Relaxed structures from a DFT study of Cl on C's site next to interstitial H in SiC (P63mc)

They can include metastable forms and reference structures, such as a clean host or a free molecule. Learned potentials proposed many of the starting structures, and made any amorphous part.

A periodic cell (C199ClHSi200), relaxed in HSE06:
401
Lattice="15.3642 0 0 -7.6821 13.3058 0 0 0 20.1129" pbc="T T T"
Si 6.145 0 0.002
Si 9.218 0.001 -0.001
Si 12.292 0 0.002
Si 4.612 2.659 0.006
Si 7.683 2.659 0
Si 10.754 2.66 0
Si 13.825 2.659 0.006
Si -0.002 5.319 0.006
Si 3.074 5.319 0.006
Si 6.151 5.32 0.007
Si 9.218 5.321 0.004
Si 12.285 5.32 0.007
Si -1.539 7.989 0.008
Si 1.536 7.986 0.003
Si 4.612 7.989 0.008
Si 7.684 7.983 0.004
Si 10.753 7.983 0.004
Si -3.074 10.644 0.005
Si -0.002 10.648 0.001
Si 3.074 10.648 0.001
Si 6.147 10.644 0.005
Si 9.218 10.64 0.008
C 9.218 -0.001 1.885
C 1.536 2.659 1.88
C 4.611 2.661 1.889
C 7.683 2.661 1.885
C 10.754 2.661 1.885
C 13.826 2.661 1.889
C 0 5.323 1.887
C 3.073 5.323 1.887
C 6.147 5.322 1.889
C 9.218 5.322 1.887
C 12.29 5.322 1.889
C -4.61 7.983 1.889
C -1.537 7.985 1.889
C 1.536 7.984 1.885
C 4.609 7.985 1.889
C 7.682 7.983 1.889
C -3.072 10.643 1.889
C 0 10.645 1.885
C 3.073 10.645 1.885
C 6.144 10.643 1.889
C 9.218 10.642 1.892
C -4.608 13.303 1.887
C -1.535 13.304 1.886
C 4.608 13.304 1.886
C 7.681 13.303 1.887
Si 0 1.771 2.511
Si 3.072 1.771 2.511
Si 6.147 1.772 2.513
Si 9.218 1.773 2.514
Si 12.29 1.772 2.513
Si -1.537 4.434 2.515
Si 1.536 4.431 2.512
Si 4.61 4.434 2.515
Si 7.683 4.433 2.516
Si 10.754 4.433 2.516
Si -3.074 7.097 2.516
Si 0 7.097 2.515
Si 3.073 7.097 2.515
Si 6.146 7.097 2.516
Si 9.218 7.096 2.517
Si -4.609 9.758 2.518
Si -1.536 9.76 2.517
Si 1.536 9.76 2.512
Si 4.609 9.76 2.517
Si 7.682 9.758 2.518
Si -6.146 12.418 2.514
Si -3.073 12.419 2.515
Si 0 12.419 2.515
Si 3.072 12.419 2.515
Si 6.145 12.419 2.515
C -0.001 1.773 4.402
C 3.073 1.773 4.402
C 6.149 1.772 4.402
C 9.218 1.773 4.405
C 12.288 1.772 4.402
C -1.538 4.435 4.403
C 1.536 4.435 4.402
C 4.61 4.435 4.403
C 7.683 4.434 4.405
C 10.754 4.434 4.405
C -3.073 7.097 4.406
C 0 7.098 4.403
C 3.073 7.098 4.403
C 6.145 7.097 4.406
C 9.218 7.096 4.407
C -4.608 9.757 4.408
C -1.535 9.759 4.406
C 1.536 9.761 4.401
C 4.608 9.759 4.406
C 7.681 9.757 4.408
C -6.146 12.418 4.406
C -3.071 12.418 4.405
C 0.001 12.419 4.406
C 3.072 12.419 4.406
C 6.144 12.418 4.405
Si 3.074 -0.001 5.023
Si 6.147 -0.001 5.026
Si 9.218 0 5.027
Si 12.29 -0.001 5.026
Si 15.363 -0.001 5.023
Si 1.536 2.659 5.022
Si 4.612 2.658 5.019
Si 7.683 2.66 5.026
Si 10.754 2.66 5.026
Si 13.824 2.658 5.019
Si -3.074 5.322 5.024
Si -0.001 5.323 5.022
Si 3.073 5.323 5.022
Si 6.146 5.322 5.024
Si 9.218 5.322 5.027
Si -4.609 7.984 5.027
Si -1.536 7.985 5.025
Si 1.536 7.989 5.02
Si 4.609 7.985 5.025
Si 7.682 7.984 5.027
Si -6.146 10.645 5.027
Si -3.072 10.645 5.027
Si 0 10.646 5.027
Si 3.072 10.646 5.027
Si 6.145 10.645 5.027
C 6.147 0 6.912
C 9.218 0 6.913
C 12.29 0 6.912
C 1.536 2.659 6.905
C 4.616 2.657 6.898
C 7.684 2.66 6.911
C 10.753 2.66 6.911
C 13.82 2.657 6.898
C -0.002 5.324 6.906
C 3.075 5.324 6.906
C 6.148 5.322 6.907
C 9.218 5.322 6.912
C 12.288 5.322 6.907
C -4.609 7.983 6.912
C -1.537 7.987 6.909
C 1.536 7.993 6.899
C 4.609 7.987 6.909
C 7.682 7.983 6.912
C -6.146 10.644 6.912
C -3.072 10.645 6.912
C 0 10.647 6.913
C 3.072 10.647 6.913
C 6.145 10.645 6.912
C -4.607 13.304 6.907
C 7.68 13.304 6.907
Si 1.536 0.881 7.532
Si 4.61 0.886 7.537
Si 7.682 0.887 7.542
Si 10.755 0.887 7.542
Si 13.826 0.886 7.537
Si -0.009 3.543 7.523
Si 3.082 3.543 7.523
Si 6.147 3.548 7.535
Si 9.218 3.548 7.54
Si 12.289 3.548 7.535
Si -1.542 6.213 7.532
Si 1.536 6.221 7.523
Si 4.614 6.213 7.532
Si 7.683 6.209 7.539
Si 10.754 6.209 7.539
Si -3.074 8.872 7.54
Si 0 8.873 7.538
Si 3.073 8.873 7.538
Si 6.146 8.872 7.54
Si 9.218 8.87 7.538
Si -4.609 11.532 7.539
Si -1.537 11.533 7.542
Si 1.536 11.533 7.542
Si 4.609 11.533 7.542
Si 7.682 11.532 7.539
C 1.536 0.871 9.417
C 4.612 0.883 9.43
C 7.682 0.887 9.434
C 10.755 0.887 9.434
C 13.825 0.883 9.43
C -0.03 3.532 9.398
C 3.103 3.532 9.398
C 6.153 3.55 9.428
C 9.218 3.548 9.433
C 12.284 3.55 9.428
C -1.55 6.218 9.418
C 1.536 6.247 9.399
C 4.623 6.218 9.418
C 7.685 6.21 9.431
C 10.752 6.21 9.431
C -3.075 8.873 9.432
C -0.003 8.877 9.433
C 3.076 8.877 9.433
C 6.148 8.873 9.432
C 9.218 8.869 9.428
C -4.609 11.529 9.429
C -1.537 11.533 9.434
C 1.536 11.533 9.435
C 4.609 11.533 9.434
C 7.681 11.529 9.43
Si 1.536 2.649 10.02
Si 4.619 2.658 10.041
Si 13.818 2.658 10.041
Si -0.008 5.328 10.016
Si 3.081 5.328 10.016
Si 6.149 5.324 10.046
Si 12.288 5.324 10.046
Si -1.541 7.987 10.047
Si 1.536 7.995 10.044
Si 4.613 7.987 10.047
Si 9.218 10.642 10.048
Si 6.145 -0.001 10.056
Si 9.218 0.001 10.055
Si 12.292 -0.001 10.056
Si 7.684 2.661 10.053
Si 10.753 2.661 10.053
Si 9.218 5.323 10.051
Si -4.611 7.984 10.051
Si 7.683 7.984 10.051
Si -3.075 10.647 10.054
Si -0.002 10.649 10.054
Si 3.074 10.649 10.054
Si 6.147 10.647 10.054
Si -4.61 13.302 10.052
Si 7.682 13.302 10.052
H 1.536 4.44 10.542
C 6.143 0 11.944
C 9.218 0.001 11.942
C 12.293 0 11.944
C 1.536 2.595 11.935
C -1.539 2.665 11.935
C 4.611 2.665 11.935
C 7.683 2.662 11.941
C 10.754 2.662 11.941
C 6.155 5.325 11.939
C 9.218 5.324 11.939
C 12.282 5.325 11.939
C -0.059 5.359 11.935
C 3.132 5.359 11.935
C -1.544 7.993 11.94
C 1.536 7.985 11.946
C 4.616 7.993 11.94
C 7.684 7.984 11.939
C 10.753 7.984 11.939
C -3.076 10.646 11.94
C -0.001 10.648 11.942
C 3.073 10.648 11.942
C 6.148 10.646 11.94
C 9.218 10.638 11.929
C -4.608 13.299 11.937
C 7.68 13.299 11.937
Si 1.536 4.435 12.021
Si -0.01 1.762 12.571
Si 3.083 1.762 12.571
Si 6.146 1.774 12.57
Si 9.218 1.774 12.57
Si 12.291 1.774 12.57
Si -1.554 4.438 12.56
Si 4.627 4.438 12.56
Si 7.688 4.435 12.565
Si 10.749 4.435 12.565
Si -3.079 7.1 12.566
Si -0.013 7.113 12.561
Si 3.086 7.113 12.561
Si 6.151 7.1 12.566
Si 9.218 7.097 12.568
Si -4.611 9.759 12.569
Si -1.542 9.767 12.567
Si 1.536 9.765 12.57
Si 4.615 9.767 12.567
Si 7.684 9.759 12.569
Si -6.146 12.407 12.567
Si -3.077 12.417 12.581
Si -0.002 12.423 12.572
Si 3.074 12.423 12.572
Si 6.149 12.417 12.581
C -0.059 1.759 14.443
C 3.131 1.759 14.443
C -6.146 12.378 14.445
C 6.149 1.777 14.464
C 9.218 1.775 14.463
C 12.287 1.777 14.464
C -1.563 4.437 14.466
Cl 1.536 4.436 14.472
C 4.636 4.437 14.466
C 7.691 4.432 14.461
C 10.746 4.432 14.461
C -3.078 7.099 14.464
C -0.013 7.134 14.466
C 3.085 7.134 14.466
C 6.15 7.099 14.464
C 9.218 7.095 14.462
C -4.607 9.751 14.462
C -1.54 9.771 14.461
C 1.536 9.764 14.464
C 4.613 9.771 14.461
C 7.68 9.751 14.462
C -3.076 12.41 14.47
C -0.001 12.423 14.463
C 3.073 12.423 14.463
C 6.149 12.41 14.47
Si 9.218 0.002 15.085
Si 4.616 2.649 15.096
Si 13.821 2.649 15.096
Si 7.684 2.656 15.086
Si 10.753 2.656 15.086
Si 6.184 5.331 15.093
Si 9.218 5.324 15.086
Si 12.253 5.331 15.093
Si -1.567 8.022 15.092
Si 1.536 8.008 15.101
Si 4.64 8.022 15.092
Si 7.688 7.988 15.087
Si 10.749 7.988 15.087
Si 9.218 10.633 15.083
Si -3.079 10.652 15.087
Si -0.003 10.655 15.085
Si 3.076 10.655 15.085
Si 6.151 10.652 15.087
Si -7.647 13.294 15.12
Si -4.644 13.294 15.12
Si -1.546 13.302 15.085
Si 4.619 13.302 15.085
Si -0.269 5.486 15.198
Si 3.341 5.486 15.198
Si 1.536 1.982 15.342
C 6.151 0.001 16.971
C 9.218 0.001 16.97
C 12.285 0.001 16.971
C -1.536 2.66 16.977
C 1.536 2.693 17.042
C 4.609 2.66 16.977
C 7.683 2.662 16.972
C 10.754 2.662 16.972
C -0.018 5.338 16.997
C 3.091 5.338 16.997
C 6.154 5.324 16.977
C 9.218 5.322 16.972
C 12.283 5.324 16.977
C -1.543 7.989 16.976
C 1.536 7.99 16.977
C 4.615 7.989 16.976
C 7.684 7.982 16.974
C 10.753 7.982 16.974
C -3.071 10.636 16.973
C -0.001 10.647 16.971
C 3.074 10.647 16.971
C 6.143 10.636 16.973
C 9.218 10.641 16.975
C -4.573 13.274 17.004
C 7.646 13.274 17.004
Si 1.536 0.852 17.553
Si 4.614 0.873 17.611
Si 7.683 0.886 17.598
Si 10.754 0.886 17.598
Si 13.823 0.873 17.611
Si -0.003 3.544 17.616
Si 3.076 3.544 17.616
Si 6.149 3.545 17.605
Si 9.218 3.547 17.602
Si 12.288 3.545 17.605
Si -1.568 6.228 17.629
Si 1.536 6.224 17.611
Si 4.641 6.228 17.629
Si 7.689 6.212 17.607
Si 10.747 6.212 17.607
Si -3.08 8.875 17.606
Si -0.005 8.88 17.606
Si 3.078 8.88 17.606
Si 6.152 8.875 17.606
Si 9.218 8.873 17.603
Si -4.601 11.521 17.614
Si -1.542 11.534 17.6
Si 1.536 11.535 17.6
Si 4.614 11.534 17.6
Si 7.673 11.521 17.614
C 1.536 0.873 19.485
C 4.611 0.888 19.5
C 7.682 0.887 19.491
C 10.754 0.887 19.491
C 13.826 0.888 19.5
C 6.147 3.549 19.494
C 9.218 3.548 19.492
C 12.29 3.549 19.494
C -0.005 3.55 19.499
C 3.078 3.55 19.499
C -1.541 6.213 19.505
C 1.536 6.208 19.492
C 4.614 6.213 19.505
C 7.683 6.209 19.496
C 10.753 6.209 19.496
C -3.074 8.869 19.496
C -0.001 8.871 19.494
C 3.074 8.871 19.494
C 6.147 8.869 19.496
C 9.218 8.867 19.495
C -4.61 11.522 19.503
C -1.538 11.531 19.492
C 1.536 11.532 19.491
C 4.611 11.531 19.492
C 7.683 11.522 19.503
Si 1.536 2.646 20.103
Si -7.676 13.303 20.111
Si -4.615 13.303 20.111

A periodic cell (C199ClHSi200, charge +2), relaxed in DD-r2SCAN (15.1% exact exchange):
401
Lattice="15.3472 0 0 -7.6736 13.2911 0 0 0 20.0951" pbc="T T T"
Si 6.141 0.004 -0.001
Si 9.208 0.002 -0.001
Si 12.275 0.004 -0.001
Si -1.536 2.664 -0.001
Si 4.605 2.664 -0.001
Si 7.673 2.658 -0.001
Si 10.743 2.658 -0.001
C 3.127 0.008 1.846
C 15.289 0.008 1.846
Cl -6.139 10.633 1.834
C 6.144 -0.001 1.885
C 9.208 0.002 1.884
C 12.272 -0.001 1.885
C 1.534 2.705 1.854
C 4.612 2.669 1.882
C 7.675 2.657 1.884
C 10.741 2.657 1.884
C 13.805 2.669 1.882
C -0.005 5.325 1.883
C 3.074 5.325 1.883
C 6.138 5.305 1.88
C 9.208 5.318 1.885
C 12.278 5.305 1.88
C 7.663 7.949 1.878
C 10.753 7.949 1.878
C -1.531 7.973 1.884
C 1.534 7.977 1.884
C 4.6 7.973 1.884
C -3.044 10.63 1.878
C 0.011 10.639 1.88
C 3.058 10.639 1.88
C 6.112 10.63 1.878
Si 0.002 1.803 2.52
Si 3.067 1.803 2.52
Si 6.138 1.778 2.516
Si 9.208 1.773 2.515
Si 12.278 1.778 2.516
Si -1.532 4.428 2.516
Si 1.534 4.449 2.507
Si 4.601 4.428 2.516
Si 7.673 4.423 2.516
Si 10.743 4.423 2.516
Si -3.038 7.047 2.518
Si 6.107 7.047 2.518
Si 0.006 7.086 2.516
Si 3.063 7.086 2.516
Si 9.208 7.068 2.534
Si -1.485 9.74 2.518
Si 1.534 9.746 2.516
Si 4.554 9.74 2.518
Si -3.054 12.416 2.526
Si 0.006 12.412 2.517
Si 3.063 12.412 2.517
Si 6.123 12.416 2.526
Si -4.32 9.58 2.626
Si 7.389 9.58 2.626
Si -6.139 12.973 2.705
H 1.534 1.033 3.25
C -0.026 1.791 4.424
C 3.095 1.791 4.424
C 6.143 1.775 4.406
C 9.208 1.773 4.404
C 12.273 1.775 4.406
C -1.537 4.436 4.405
C 1.534 4.438 4.4
C 4.606 4.436 4.405
C 7.673 4.43 4.405
C 10.743 4.43 4.405
C -3.068 7.085 4.405
C 0 7.091 4.404
C 3.069 7.091 4.404
C 6.136 7.085 4.405
C 9.208 7.087 4.414
C -4.587 9.733 4.42
C -1.53 9.747 4.405
C 1.534 9.748 4.404
C 4.599 9.747 4.405
C 7.656 9.733 4.42
C -3.067 12.405 4.411
C 0.001 12.406 4.405
C 3.068 12.406 4.405
C 6.136 12.405 4.411
C -6.139 12.398 4.453
Si 6.147 0.007 5.032
Si 9.208 0.003 5.03
Si 12.269 0.007 5.032
Si 1.534 2.672 5.038
Si 4.619 2.67 5.042
Si 7.676 2.657 5.03
Si 10.74 2.657 5.03
Si 13.797 2.67 5.042
Si 0 5.318 5.028
Si 3.069 5.318 5.028
Si 6.137 5.309 5.033
Si 9.208 5.304 5.035
Si 12.279 5.309 5.033
Si -1.528 7.972 5.033
Si 1.534 7.975 5.029
Si 4.597 7.972 5.034
Si -6.139 10.631 5.03
Si 0.007 10.638 5.033
Si 3.061 10.638 5.033
Si 3.092 0.018 5.067
Si 15.324 0.018 5.067
Si 7.669 7.945 5.056
Si 10.747 7.945 5.056
Si -3.042 10.647 5.053
Si 6.111 10.647 5.053
C 3.074 0.004 6.931
C 6.14 0.002 6.913
C 9.208 0.001 6.911
C 12.276 0.002 6.913
C 15.342 0.004 6.931
C 1.534 2.662 6.917
C 4.61 2.663 6.921
C 7.674 2.659 6.912
C 10.742 2.659 6.912
C 13.806 2.663 6.921
C -3.071 5.317 6.913
C -0.001 5.318 6.91
C 3.069 5.318 6.91
C 6.14 5.317 6.913
C 9.208 5.316 6.913
C -4.603 7.972 6.92
C -1.535 7.975 6.911
C 1.534 7.976 6.909
C 4.604 7.975 6.911
C 7.672 7.972 6.92
C -3.067 10.633 6.919
C 0 10.634 6.911
C 3.069 10.634 6.911
C 6.136 10.633 6.919
C 9.208 10.626 6.902
Si 7.676 0.888 7.543
Si 10.74 0.888 7.543
Si -0.003 3.548 7.545
Si 3.072 3.548 7.545
Si 6.142 3.545 7.547
Si 9.208 3.542 7.544
Si 12.274 3.545 7.547
Si -1.534 6.201 7.542
Si 1.534 6.203 7.54
Si 4.603 6.201 7.542
Si 7.673 6.196 7.548
Si 10.743 6.196 7.548
Si -3.064 8.859 7.547
Si 0.002 8.861 7.542
Si 3.067 8.861 7.542
Si 6.133 8.859 7.547
Si 9.208 8.857 7.548
Si -4.603 11.52 7.547
Si -1.529 11.524 7.547
Si 1.534 11.522 7.542
Si 4.598 11.524 7.547
Si 7.672 11.52 7.547
Si 1.534 0.894 7.551
Si 4.612 0.893 7.552
Si 13.804 0.893 7.552
C 1.534 0.888 9.433
C 4.606 0.888 9.435
C 7.674 0.887 9.43
C 10.742 0.887 9.43
C 13.81 0.888 9.435
C -0.001 3.546 9.431
C 3.07 3.546 9.431
C 6.141 3.546 9.433
C 9.208 3.545 9.43
C 12.275 3.546 9.433
C -1.535 6.203 9.429
C 1.534 6.203 9.428
C 4.604 6.203 9.429
C 7.674 6.202 9.432
C 10.742 6.202 9.432
C -3.069 8.861 9.43
C 0 8.862 9.428
C 3.069 8.862 9.428
C 6.138 8.861 9.43
C 9.208 8.861 9.43
C -4.606 11.518 9.43
C -1.535 11.52 9.431
C 1.534 11.52 9.428
C 4.603 11.52 9.431
C 7.675 11.518 9.43
Si -1.533 7.974 10.049
Si 1.534 7.975 10.049
Si 4.602 7.974 10.049
Si 0.001 10.633 10.05
Si 3.068 10.633 10.05
Si -0.001 0.002 10.051
Si 3.07 0.002 10.051
Si 6.141 0.002 10.053
Si 9.208 0.001 10.051
Si 12.275 0.002 10.053
Si -1.536 2.661 10.052
Si 1.534 2.662 10.051
Si 4.605 2.661 10.052
Si 7.674 2.659 10.052
Si 10.742 2.659 10.052
Si -3.069 5.316 10.052
Si 0 5.318 10.05
Si 3.069 5.318 10.05
Si 6.138 5.316 10.052
Si 9.208 5.315 10.052
Si -4.603 7.974 10.051
Si 7.672 7.974 10.051
Si -6.139 10.633 10.052
Si -3.068 10.633 10.051
Si 6.137 10.633 10.051
C 0 0 11.934
C 3.069 0 11.934
C 6.14 0.001 11.934
C 9.208 0 11.933
C 12.276 0.001 11.934
C -1.536 2.66 11.934
C 1.534 2.66 11.932
C 4.605 2.66 11.934
C 7.674 2.658 11.934
C 10.742 2.658 11.934
C -3.07 5.317 11.933
C 0 5.317 11.932
C 3.069 5.317 11.932
C 6.138 5.317 11.933
C 9.208 5.316 11.934
C -4.604 7.975 11.933
C -1.534 7.975 11.931
C 1.534 7.975 11.932
C 4.603 7.975 11.931
C 7.673 7.975 11.933
C -6.139 10.633 11.934
C -3.069 10.633 11.933
C 0.001 10.633 11.932
C 3.068 10.633 11.932
C 6.138 10.633 11.933
Si -0.001 1.775 12.556
Si 3.069 1.775 12.556
Si 6.139 1.773 12.56
Si 9.208 1.772 12.561
Si 12.277 1.773 12.56
Si -1.534 4.432 12.559
Si 1.534 4.432 12.559
Si 4.603 4.432 12.559
Si 7.673 4.43 12.56
Si 10.743 4.43 12.56
Si -3.067 7.087 12.556
Si 0.001 7.089 12.558
Si 3.068 7.089 12.558
Si 6.136 7.087 12.556
Si 9.208 7.087 12.556
Si -4.604 9.747 12.556
Si -1.532 9.746 12.556
Si 1.534 9.746 12.559
Si 4.601 9.746 12.556
Si 7.673 9.747 12.556
Si -6.139 12.406 12.557
Si -3.068 12.407 12.556
Si 0.001 12.405 12.56
Si 3.068 12.405 12.56
Si 6.136 12.407 12.556
C 0 1.776 14.446
C 3.069 1.776 14.446
C 6.139 1.773 14.45
C 12.277 1.773 14.45
C -1.534 4.431 14.449
C 1.534 4.432 14.449
C 4.603 4.431 14.449
C -3.066 7.087 14.446
C 0.001 7.089 14.449
C 3.068 7.089 14.449
C 6.135 7.087 14.446
C 9.208 7.087 14.447
C -1.531 9.745 14.445
C 1.534 9.746 14.45
C 4.6 9.745 14.445
C -3.068 12.406 14.447
C 0.001 12.405 14.45
C 3.068 12.405 14.45
C 6.137 12.406 14.447
C 9.208 1.772 14.451
C 7.673 4.43 14.451
C 10.743 4.43 14.451
C -4.604 9.747 14.451
C 7.673 9.747 14.451
C -6.139 12.405 14.452
Si -0.003 0.007 15.054
Si 3.072 0.007 15.054
Si 6.142 0.001 15.065
Si 9.208 0.001 15.068
Si 12.274 0.001 15.065
Si -1.536 2.66 15.065
Si 1.534 2.662 15.065
Si 4.605 2.66 15.065
Si 7.674 2.658 15.068
Si 10.742 2.658 15.068
Si -3.068 5.315 15.066
Si 0 5.317 15.067
Si 3.069 5.317 15.067
Si 6.137 5.315 15.066
Si 9.208 5.313 15.066
Si -4.599 7.968 15.053
Si -1.532 7.973 15.064
Si 1.534 7.974 15.067
Si 4.6 7.973 15.064
Si 7.668 7.968 15.053
Si -6.139 10.632 15.056
Si -3.061 10.632 15.053
Si 0.002 10.633 15.066
Si 3.067 10.633 15.066
Si 6.13 10.632 15.053
C -0.004 0.011 16.941
C 3.073 0.011 16.941
C -1.536 2.661 16.949
C 4.605 2.661 16.949
C -4.595 7.965 16.94
C 7.664 7.965 16.94
C -3.057 10.629 16.94
C 6.126 10.629 16.94
C 6.141 0 16.952
C 9.208 0 16.955
C 12.275 0 16.952
C 1.534 2.661 16.951
C 7.674 2.658 16.954
C 10.742 2.658 16.954
C -3.068 5.315 16.953
C 0 5.318 16.952
C 3.069 5.318 16.952
C 6.137 5.315 16.953
C 9.208 5.315 16.954
C -1.533 7.973 16.951
C 1.534 7.974 16.954
C 4.601 7.973 16.951
C -6.139 10.631 16.977
C 0.002 10.632 16.954
C 3.067 10.632 16.954
Si 9.208 8.814 17.523
Si -4.566 11.54 17.524
Si 7.635 11.54 17.524
Si 1.534 0.894 17.571
Si 4.613 0.895 17.574
Si 7.675 0.887 17.581
Si 10.741 0.887 17.581
Si 13.803 0.895 17.574
Si -0.003 3.547 17.577
Si 3.072 3.547 17.577
Si 6.139 3.543 17.578
Si 9.208 3.541 17.581
Si 12.277 3.543 17.578
Si -1.533 6.2 17.578
Si 1.534 6.202 17.58
Si 4.602 6.2 17.578
Si 7.67 6.191 17.574
Si 10.746 6.191 17.574
Si -3.062 8.856 17.566
Si 0.002 8.86 17.579
Si 3.066 8.86 17.579
Si 6.131 8.856 17.566
Si -1.525 11.522 17.575
Si 1.534 11.521 17.579
Si 4.594 11.522 17.575
C 9.208 8.827 19.436
C -4.579 11.528 19.434
C 7.648 11.528 19.434
C 1.534 0.889 19.468
C 4.608 0.889 19.464
C 7.673 0.886 19.473
C 10.743 0.886 19.473
C 13.808 0.889 19.464
C -0.005 3.548 19.465
C 3.074 3.548 19.465
C 6.14 3.543 19.47
C 9.208 3.545 19.474
C 12.276 3.543 19.47
C -1.536 6.202 19.471
C 1.534 6.203 19.473
C 4.605 6.202 19.471
C 7.673 6.201 19.471
C 10.743 6.201 19.471
C -3.066 8.857 19.465
C 0.001 8.861 19.473
C 3.068 8.861 19.473
C 6.135 8.857 19.465
C -1.535 11.519 19.472
C 1.534 11.521 19.471
C 4.604 11.519 19.472
Si 9.208 10.63 19.612
Si -0.006 0.019 20.076
Si 3.075 0.019 20.076
Si 1.534 2.679 20.083
Si -3.065 5.31 20.089
Si 0 5.317 20.093
Si 3.069 5.317 20.093
Si 6.134 5.31 20.089
Si 9.208 5.312 20.093
Si -4.584 7.962 20.073
Si -1.525 7.968 20.089
Si 1.534 7.972 20.093
Si 4.594 7.968 20.089
Si 7.653 7.962 20.073
Si -3.052 10.62 20.074
Si 0.006 10.633 20.089
Si 3.063 10.633 20.089
Si 6.12 10.62 20.074
